Relaxed surfaces of Rb2Sn2O3 (Pnma)

Miller indices refer to the conventional cell with roughly a = 13.1 Å, b = 6.0 Å, c = 8.8 Å. A slab's termination, or an adsorbate's site, needn't be the most stable one. Unless it was free, the lattice is the bulk crystal's, which may come from another functional.

A (100) slab (12 O, 8 Rb and 8 Sn atoms), relaxed in r2SCAN:
28
Lattice="6.0243 0 0 0 8.817 0 0 0 26.7063" pbc="T T F"
Rb 1.506 3.127 8.093
Sn 1.506 7.201 8.278
Rb 4.518 0.433 8.65
O 1.506 0.379 8.778
Sn 4.518 5.38 9.176
O 3.036 6.748 9.591
O 6.001 6.748 9.591
O 0.017 2.31 10.353
O 2.995 2.31 10.353
Sn 1.506 0.943 10.761
O 4.518 4.774 11.165
Rb 1.506 4.969 11.35
Sn 4.518 2.792 11.638
Rb 4.518 7.434 12.012
Rb 1.506 1.383 14.694
Sn 1.506 6.025 15.069
Rb 4.518 3.847 15.357
O 1.506 4.043 15.541
Sn 4.518 7.874 15.945
O 3.029 6.507 16.354
O 6.008 6.507 16.354
O 0.023 2.069 17.115
O 2.989 2.069 17.115
Sn 1.506 3.437 17.53
O 4.518 8.438 17.928
Rb 1.506 8.384 18.056
Sn 4.518 1.616 18.428
Rb 4.518 5.69 18.613
